Relaxed crystal structures

NbNiAs (Pnma), relaxed in PBE:
{"group": "Pnma", "cell": {"a": 6.332, "b": 3.727, "c": 7.315}, "sites": [["Nb", "4c", 0.0181, 0.25, 0.1643], ["Ni", "4c", 0.1595, 0.25, 0.573], ["As", "4c", 0.7872, 0.25, 0.62]]}

NiRhAs (P4/nmm), relaxed in PBE:
{"group": "P4/nmm", "origin": 2, "cell": {"a": 3.612, "c": 6.175}, "sites": [["Ni", "2a", 0.75, 0.25, 0], ["Rh", "2c", 0.25, 0.25, 0.6379], ["As", "2c", 0.25, 0.25, 0.2517]]}

NiRuAs (P4/nmm), relaxed in PBE:
{"group": "P4/nmm", "origin": 2, "cell": {"a": 3.619, "c": 6.135}, "sites": [["Ni", "2a", 0.75, 0.25, 0], ["Ru", "2c", 0.25, 0.25, 0.6429], ["As", "2c", 0.25, 0.25, 0.2545]]}

MoNiAs (P-62m), relaxed in PBE:
{"group": "P-62m", "cell": {"a": 6.03, "c": 3.901}, "sites": [["Mo", "3g", 0.5806, 0, 0.5], ["Ni", "3f", 0.2473, 0, 0], ["As", "2c", "1/3", "2/3", 0], ["As", "1b", 0, 0, 0.5]]}

MoNiAs (Pnma), relaxed in PBE:
{"group": "Pnma", "cell": {"a": 5.892, "b": 3.86, "c": 7.221}, "sites": [["Mo", "4c", 0.0255, 0.25, 0.1763], ["Ni", "4c", 0.1471, 0.25, 0.5636], ["As", "4c", 0.7585, 0.25, 0.621]]}

Mo5Ni4As4 (I4/m), no spin, relaxed in PBE:
{"group": "I4/m", "cell": {"a": 9.647, "c": 3.9}, "sites": [["Mo", "2a", 0, 0, 0], ["Mo", "8h", 0.3159, 0.3822, 0], ["Ni", "8h", 0.1074, 0.5842, 0], ["As", "8h", 0.0712, 0.2563, 0]]}

NiRh3As2 (P-4m2), relaxed in PBE:
{"group": "P-4m2", "cell": {"a": 3.678, "c": 6.305}, "sites": [["Ni", "1a", 0, 0, 0], ["Rh", "1b", 0.5, 0.5, 0], ["Rh", "2g", 0, 0.5, 0.63], ["As", "2g", 0, 0.5, 0.2557]]}

Mo2Ni4As3 (Amm2), no spin, relaxed in PBE:
{"group": "Amm2", "cell": {"a": 3.817, "b": 10.599, "c": 5.951}, "sites": [["Ni", "2b", 0.5, 0, 0.6], ["Mo", "4e", 0.5, 0.2929, 0.7152], ["Ni", "2a", 0, 0, 0.2599], ["Ni", "4d", 0, 0.1246, 0.8859], ["As", "4d", 0, 0.3355, 0.0085], ["As", "2b", 0.5, 0, 0.0022]]}

Nb5Ni4As4 (I4/m), relaxed in PBE:
{"group": "I4/m", "cell": {"a": 10.217, "c": 3.67}, "sites": [["Nb", "2a", 0, 0, 0], ["Nb", "8h", 0.3056, 0.3716, 0], ["Ni", "8h", 0.1071, 0.5828, 0], ["As", "8h", 0.0584, 0.2578, 0]]}
